Relaxed structures: HfSc on amorphous ZrO2

The learned potential PET-MAD made the oxide and the electrode by melting and quenching. DFT then relaxed the atoms toward forces of 0.1 eV/Å.

A periodic stack of oxide and electrode (Hf26O84Sc25Zr42), relaxed in r2SCAN:
177
Lattice="10.5 0 0 0 10.5 0 0 0 25.1948" pbc="T T T"
Zr 6.494 8.419 0.081
Zr 3.916 0.039 0.342
Zr 7.836 1.785 0.371
O 0.128 5.401 0.397
Zr 3.507 3.462 0.529
O 5.733 6.524 0.814
O 7.351 10.285 0.751
O 6.918 3.614 1.013
O 1.623 2.708 1.091
Zr 9.687 6.921 1.075
O 4.778 8.864 1.23
O 2.054 10.215 1.198
O 9.527 2.783 1.274
O 4.519 1.513 1.662
O 10.186 0.167 1.824
O 2.097 7.431 1.752
O 3.719 4.898 1.975
O 7.846 8.054 1.994
Zr 4.042 7.126 2.131
O 8.539 5.518 2.219
O 7.582 1.587 2.552
Zr 8.278 9.94 2.582
Zr 0.568 2.045 2.676
Zr 1.384 9 2.839
Zr 7.897 3.657 2.886
O 10.16 7.762 2.959
Zr 5.609 1.313 3.477
O 5.81 3.392 3.543
O 3.327 8.755 3.486
O 2.286 3.079 3.646
O 6.534 10.01 3.703
O 9.762 3.171 3.833
O 4.706 6.379 3.949
Zr 8.571 6.683 3.92
O 1.284 0.542 4.033
Zr 3.991 4.438 4.016
O 9.156 10.169 4.488
O 4.057 0.701 4.696
O 7.842 4.774 4.671
O 7.396 7.69 5.186
O 1.239 8.624 5.151
Zr 2.411 2.001 5.354
Zr 3.27 9.325 5.401
O 6.66 1.503 5.545
O 2.653 5.099 5.516
O 9.861 6.238 5.46
O 4.241 3.033 5.668
Zr 7.444 9.896 5.717
Zr 9.619 4.026 5.78
Zr 0.095 10.427 5.938
O 0.398 2.081 6.048
Zr 5.476 7.173 6.036
Zr 1.415 6.608 6.116
O 5.288 9.394 6.28
O 3.321 7.583 6.507
Zr 6.65 3.57 6.568
O 5.269 5.213 6.588
O 2.394 0.241 6.655
Sc 4.994 1.088 6.709
O 9.373 9.029 6.994
Sc 8.48 7.154 7.104
O 0.553 4.679 7.163
O 8.773 2.914 7.345
Hf 3.558 4.192 7.35
Sc 0.522 2.782 8.038
Sc 8.085 1.044 8.162
Hf 6.023 9.069 8.326
Sc 3.286 7.512 8.581
Sc 2.659 0.743 8.763
Sc 6.019 5.847 8.793
Sc 0.763 5.804 8.976
Hf 10.072 8.788 9.003
Sc 8.277 3.793 9.255
Hf 5.468 2.648 9.361
Hf 10.489 0.812 10.534
Sc 3.29 4.453 10.486
Hf 8.835 6.314 10.67
Hf 4.967 10.477 10.697
Sc 7.382 8.887 10.938
Sc 2.169 9.253 11.053
Hf 7.587 1.442 11.277
Hf 0.161 3.663 11.258
Hf 6.511 4.512 11.841
Sc 4.705 7.268 11.756
Hf 2.899 1.645 11.959
Sc 1.62 6.326 11.96
Hf 9.957 8.707 12.053
Hf 8.559 3.01 13.487
Sc 7.397 7.192 13.519
Sc 0.33 0.746 13.59
Hf 4.022 4.88 13.586
Hf 5.604 2.207 13.684
Sc 5.101 9.739 13.673
Hf 10.025 5.531 13.767
Hf 8.011 10.362 13.861
Hf 1.628 3.38 13.966
Hf 2.444 8.311 14.005
Hf 10.076 8.348 14.799
Hf 2.958 0.87 15.001
Sc 6.811 4.719 15.219
Hf 4.674 7.036 15.432
Hf 1.765 5.772 16.005
Hf 10.088 3.348 16.108
Sc 7.364 8.523 16.341
Sc 4.205 3.849 16.542
Sc 7.31 1.648 16.602
Hf 9.21 6.175 16.638
Sc 10.015 0.274 16.659
Sc 1.801 8.811 16.894
Sc 4.669 9.743 17.084
Sc 1.908 2.047 17.786
O 1.432 6.86 17.807
Hf 5.751 6.263 18.123
O 5.259 4.122 18.336
O 7.158 8.024 18.383
O 0.732 0.449 18.467
O 3.061 9.198 18.602
O 9.486 6.326 18.661
O 7.383 1.809 18.757
Zr 0.48 4.861 18.852
O 5.435 10.292 18.932
Zr 9.657 2.197 18.976
O 3.532 2.001 19.195
Zr 7.449 10.147 19.154
Zr 2.76 7.183 19.256
O 1.207 3.039 19.541
Zr 6.859 3.558 19.687
O 4.441 6.205 19.832
Zr 3.41 3.928 19.857
Zr 3.783 0.143 19.964
O 6.899 5.618 19.957
Zr 8.264 7.149 19.984
O 9.044 3.953 20.09
O 8.973 9.034 20.264
Zr 0.224 10.057 20.255
O 1.932 5.445 20.393
O 1.379 8.269 20.507
O 9.721 1.197 21.018
O 5.218 3.876 20.996
O 6.499 7.9 21.027
O 6.985 0.146 21.169
O 2.013 0.252 21.192
O 4.02 8.979 21.371
O 7.423 2.76 21.67
O 4.548 1.096 21.845
Zr 5.465 6.339 21.753
O 8.983 6.48 21.835
O 2.912 3.405 21.936
Zr 8.715 4.411 22.17
Zr 5.803 9.424 22.323
O 3.441 6.628 22.387
Zr 2.19 8.529 22.364
Zr 8.373 0.837 22.484
Zr 1.933 5.256 22.6
Zr 2.523 1.554 22.682
O 0.147 4.228 22.736
O 0.106 9.557 22.666
Zr 5.462 2.777 22.776
O 6.768 5.08 22.803
O 0.934 7.037 23.042
Zr 9.434 7.965 23.209
O 7.871 9.318 23.218
O 5.777 7.551 23.445
O 6.801 1.648 23.794
O 1.021 1.755 23.923
O 2.463 9.987 23.87
O 8.591 3.795 24.178
O 5.33 9.905 24.222
O 3.84 1.838 24.286
O 9.266 0.939 24.367
O 5.036 4.1 24.367
O 2.265 4.355 24.408
O 8.202 6.878 24.727
Zr 0.168 3.587 24.845
Zr 6.78 5.153 24.916
Zr 0.54 10.425 24.894
O 10.222 8.548 25.101

A periodic stack of oxide and electrode (Hf26O84Sc25Zr42), relaxed in r2SCAN:
177
Lattice="10.5 0 0 0 10.5 0 0 0 24.8953" pbc="T T T"
Zr 7.978 2.186 0.124
Zr 6.795 5.928 0.119
O 0.464 0.736 0.19
O 9.254 3.913 0.196
Zr 1.325 5.319 0.232
Zr 2.005 2.069 0.631
O 6.039 1.298 0.745
O 8.444 0.276 0.797
O 4.957 6.351 0.791
O 6.668 3.895 0.9
O 2.373 6.854 1.35
O 6.814 8.466 1.271
Zr 5.06 3.045 1.671
O 1.736 3.845 1.66
O 10.483 5.915 1.681
O 7.946 6.118 1.721
O 3.7 1.184 1.796
O 9.385 8.616 1.781
Zr 5.664 9.999 1.884
Zr 10.044 0.193 2.111
O 8.806 2.37 2.22
O 4.028 8.773 2.21
Zr 9.113 4.445 2.306
O 1.232 1.377 2.542
O 1.178 9.292 2.472
Zr 4.056 6.53 2.704
Zr 0.695 7.36 2.813
O 4.066 4.414 2.9
Zr 7.76 7.734 3.1
O 6.053 2.045 3.241
Zr 2.657 10.488 3.155
O 5.861 6.502 3.558
O 6.894 9.551 3.58
Zr 2.064 4.071 3.773
O 2.258 6.24 3.836
O 0.044 4.149 3.886
O 7.818 4.222 3.897
O 9.344 0.547 3.973
O 9.633 7.169 4.059
Zr 8.016 2.184 4.21
O 4.307 10.473 4.379
O 2.939 2.394 4.601
Zr 4.879 1.875 4.902
O 1.735 10.125 4.997
O 7.355 7.506 5.199
Zr 6.333 5.462 5.393
O 6.788 1.094 5.599
Zr 0.046 0.521 5.792
O 5.806 3.52 5.816
Zr 7.035 9.546 5.849
O 9.291 2.372 5.892
O 1.862 4.288 5.909
Sc 10.242 4.288 6.044
O 9.26 9.339 6.085
Zr 3.338 9.841 6.341
O 8.262 5.176 6.429
O 4.657 6.031 6.387
Zr 9.063 7.158 6.356
O 5.279 9.024 6.499
O 4.282 1.285 6.896
Sc 2.543 2.607 6.93
O 0.385 6.279 6.899
Zr 2.539 5.94 7.091
O 2.9 7.999 7.105
Sc 6.25 2.182 7.499
Sc 5.124 7.501 7.863
Sc 9.197 2.184 8.102
Sc 9.336 9.552 8.136
Hf 7.875 4.805 8.491
Sc 1.026 0.721 8.915
Sc 2.317 8.597 8.973
Hf 0.059 6.626 9.063
Sc 4.212 0.643 9.199
Hf 7.836 7.475 9.419
Sc 4.012 3.768 9.511
Sc 0.795 3.742 9.615
Hf 7.338 0.094 9.866
Hf 2.665 6.053 10.494
Hf 6.374 2.546 10.766
Hf 5.939 5.585 10.98
Sc 5.309 8.601 11.014
Sc 9.702 9.152 11.101
Hf 9.514 1.896 11.243
Hf 8.961 5.215 11.35
Hf 2.183 1.678 11.416
Sc 2.372 9.219 11.884
Hf 4.589 0.575 12.745
Hf 0.957 4.02 12.713
Hf 0.741 6.998 12.692
Hf 4.054 3.72 12.882
Hf 7.567 0.365 12.951
Hf 3.973 6.817 13.148
Sc 7.244 7.363 13.199
Hf 7.095 3.908 13.3
Hf 0.196 0.037 13.492
Hf 9.496 2.391 14.45
Hf 2.427 1.65 14.628
Hf 9.533 5.434 14.563
Sc 9.491 8.442 14.939
Hf 5.518 2.058 15.149
Hf 2.131 5.498 15.096
Hf 2.096 8.69 15.102
Sc 5.21 9.044 15.143
Hf 5.272 5.205 15.307
Sc 7.708 0.14 16.11
Sc 7.722 3.844 16.405
Hf 0.369 0.215 16.539
Sc 0.436 3.603 16.804
Sc 7.381 7.176 16.884
Sc 3.362 3.274 17.224
Sc 0.239 6.729 17.31
Sc 3.475 0.139 17.488
Sc 3.341 7.087 17.74
O 5.501 6.993 17.931
O 7.398 0.179 18.143
Zr 6.196 1.862 18.24
O 7.428 3.546 18.422
O 10.348 4.962 18.424
O 1.631 3.039 18.451
Zr 5.615 4.989 18.508
O 0.321 0.059 18.66
O 7.722 8.13 18.739
Zr 5.758 8.963 18.845
O 4.957 0.344 18.973
O 4.552 3.056 18.959
O 1.444 7.031 18.976
Zr 8.908 9.863 19.242
O 3.673 5.637 19.374
O 3.64 8.451 19.443
O 2.595 0.571 19.495
Zr 1.631 4.841 19.555
Zr 8.791 4.412 19.704
Zr 1.595 9.093 19.682
Zr 0.804 1.744 20.07
O 9.243 1.121 20.354
O 6.787 5.203 20.368
Zr 7.882 7.073 20.506
O 9.88 8.331 20.451
Zr 4.133 1.588 20.557
O 6.258 2.088 20.641
O 0.085 3.641 20.674
O 5.784 7.676 20.716
O 7.297 9.798 20.772
O 2.466 2.917 20.915
Zr 3.712 6.954 21.089
O 9.343 5.853 21.375
O 1.025 0.231 21.465
O 8.208 3.371 21.465
O 1.938 5.62 21.474
O 1.977 8.174 21.512
Zr 7.801 1.196 21.79
O 4.869 0.137 22.039
Zr 6.202 3.891 21.954
O 4.6 5.207 21.99
Zr 0.262 7.242 22.133
O 4.427 2.695 22.361
Zr 6.058 8.945 22.422
Zr 2.946 4.11 22.671
O 4.394 7.797 22.856
Zr 9.476 4.113 22.967
O 9.173 2.014 23.312
O 7.427 4.866 23.346
O 7.447 10.209 23.343
O 6.62 2.239 23.351
O 9.972 8.76 23.384
Zr 1.114 10.247 23.413
O 10.478 5.889 23.651
O 7.19 7.58 23.723
O 2.727 0.939 23.867
Zr 4.795 1.153 23.892
O 1.332 3.528 23.908
O 2.858 5.81 23.957
O 1.977 8.679 24.202
Zr 8.394 8.957 24.728
O 4.895 9.643 24.668
Zr 3.643 7.867 24.751
O 3.928 3.007 24.867

A periodic stack of oxide and electrode (Hf26O84Sc25Zr42), relaxed in r2SCAN:
177
Lattice="10.5 0 0 0 10.5 0 0 0 25.0522" pbc="T T T"
O 4.727 1.913 0.001
O 5.351 8.387 0.148
Zr 9.303 8.433 0.31
Zr 10.206 3.333 0.357
O 2.898 10.175 0.363
O 8.73 1.795 0.58
Zr 3.893 6.947 0.636
O 1.448 2.096 0.699
Zr 7.148 5.276 0.762
O 0.922 4.768 1.006
O 0.302 9.919 1.041
Zr 6.659 1.871 1.059
O 2.103 7.673 1.128
O 7.747 7.267 1.255
O 5.641 0.166 1.563
O 5.461 5.946 1.613
O 8.19 9.707 1.645
O 3.482 3.275 1.77
O 8.84 4.972 1.926
O 10.171 7.47 1.977
Zr 6.278 8.806 1.989
O 6.479 3.724 2.345
Zr 2.241 9.508 2.295
Zr 9.48 0.582 2.411
Zr 1.235 6.122 2.362
O 10.181 2.688 2.54
O 3.303 6.104 2.654
O 4.256 8.51 2.668
Zr 1.909 2.363 2.8
Zr 4.578 4.45 2.999
O 3.292 0.716 3.085
O 7.716 1.662 3.051
O 0.909 0.462 3.238
Zr 8.709 6.822 3.265
Zr 8.398 3.587 3.387
O 1.95 4.253 3.531
O 6.906 7.807 3.639
O 1.913 8.301 3.957
O 0.127 6.021 4.125
O 4.262 2.846 4.406
O 7.879 5.327 4.391
Zr 3.73 7.312 4.43
O 6.21 10.345 4.439
O 9.184 10.45 4.385
Zr 4.392 0.81 4.823
O 4.741 5.448 4.777
O 0.836 2.487 5.22
O 8.619 3.017 5.305
O 8.871 7.671 5.271
Zr 0.55 0.428 5.384
Zr 7.724 1.183 5.365
Zr 1.375 4.487 5.434
Zr 6.993 8.694 5.498
O 4.865 8.469 5.645
O 2.679 0.324 5.816
O 2.319 6.47 5.803
Zr 0.389 7.4 5.992
O 5.776 1.871 6.175
Zr 4.906 3.847 6.33
O 10.268 5.187 6.522
Zr 8.203 5.861 6.461
O 2.902 4.075 6.744
O 7.454 10.172 6.842
Sc 9.908 2.794 6.921
O 0.44 9.395 6.852
O 6.654 4.666 7.041
O 6.863 7.408 7.296
Sc 4.986 8.528 7.685
Sc 2.329 10.454 7.814
Hf 2.859 6.22 7.895
Sc 9.17 0.05 7.985
Sc 5.967 1.089 8.132
Sc 2.554 3.216 8.643
Hf 7.644 3.649 8.613
Sc 5.724 5.918 8.633
Sc 10.407 5.314 8.7
Hf 0.61 8.259 8.929
Sc 8.177 7.566 9.27
Hf 0.524 1.54 10.126
Hf 3.265 8.301 10.12
Hf 5.163 3.373 10.187
Hf 3.597 0.735 10.44
Sc 6.188 9.644 10.622
Sc 8.06 1.926 10.906
Hf 2.357 5.477 10.885
Hf 9.474 9.681 10.929
Hf 7.372 5.156 11.162
Hf 10.074 4.103 11.58
Hf 5.091 6.892 11.57
Hf 10.388 6.987 11.776
Sc 2.573 2.711 12.232
Sc 1.631 9.589 12.251
Sc 5.519 1.561 12.619
Hf 7.657 8.084 12.602
Hf 4.734 9.411 13.233
Hf 10.196 1.477 13.25
Sc 4.782 4.581 13.414
Sc 7.786 3.428 13.743
Hf 3.027 7.035 13.704
Sc 1.144 4.782 14.037
Hf 9.992 8.862 14.278
Hf 7.543 0.058 14.515
Sc 2.698 0.809 14.616
Sc 8.889 6.087 14.611
Hf 5.907 7.237 14.789
Hf 5.642 2.383 15.367
Hf 9.702 3.28 15.979
Hf 10.373 0.475 16.24
Sc 1.931 8.599 16.272
Sc 2.304 3.094 16.418
Sc 5.088 10.131 16.519
Sc 4.174 5.512 16.592
Hf 7.261 4.786 16.878
Sc 0.546 5.794 17.072
Sc 7.754 8.656 17.079
O 3.294 9.682 17.522
Hf 7.729 1.763 17.616
Hf 4.975 2.931 17.923
O 1.678 7.424 17.98
O 0.405 10.189 18.125
O 5.783 8.948 18.217
Zr 2.166 0.653 18.474
O 2.867 2.542 18.48
O 7.813 5.827 18.708
Zr 3.893 8.117 18.718
O 8.09 9.919 18.742
O 3.949 6.074 18.906
Zr 2.62 4.509 19.136
O 0.502 5.399 19.14
Zr 9.06 4.335 19.57
Zr 5.984 5.437 19.621
Zr 9.702 0.372 19.692
O 8.533 2.176 19.657
O 4.914 3.623 19.903
Zr 0.837 7.412 19.932
O 2.404 8.92 19.996
Zr 6.521 9.563 20.108
O 0.99 1.329 20.312
Zr 6.529 2.36 20.41
O 10.249 9.003 20.518
O 4.846 8.255 20.557
O 5.569 0.646 20.706
O 7.346 4.461 20.899
O 2.508 3.971 21.114
O 9.764 6.627 21.265
O 7.281 7.989 21.313
O 10.148 3.895 21.408
O 2.071 6.749 21.497
O 8.357 10.465 21.504
O 5.253 5.808 21.768
Zr 1.22 2.636 21.888
Zr 3.159 8.644 21.92
Zr 9.117 8.443 22.19
O 7.373 2.441 22.391
Zr 3.365 5.352 22.603
Zr 10.356 5.442 22.848
O 4.864 9.513 22.838
O 1.791 9.64 22.837
Zr 6.401 4.211 22.872
O 4.481 3.655 23.034
Zr 6.011 7.687 22.956
Zr 8.404 1.018 23.337
O 2.441 1.729 23.333
O 1.484 4.321 23.407
O 3.821 7.26 23.407
O 10.348 1.957 23.546
O 10.08 7.273 23.794
O 7.71 8.447 23.784
O 9.761 9.903 23.771
O 6.619 5.979 23.95
O 9.142 4.583 24.171
Zr 1.157 0.306 24.316
O 6.799 0.591 24.387
Zr 4.775 10.436 24.649
Zr 3.184 3.118 24.763
O 6.736 3.542 24.823
O 3.491 5.189 24.762
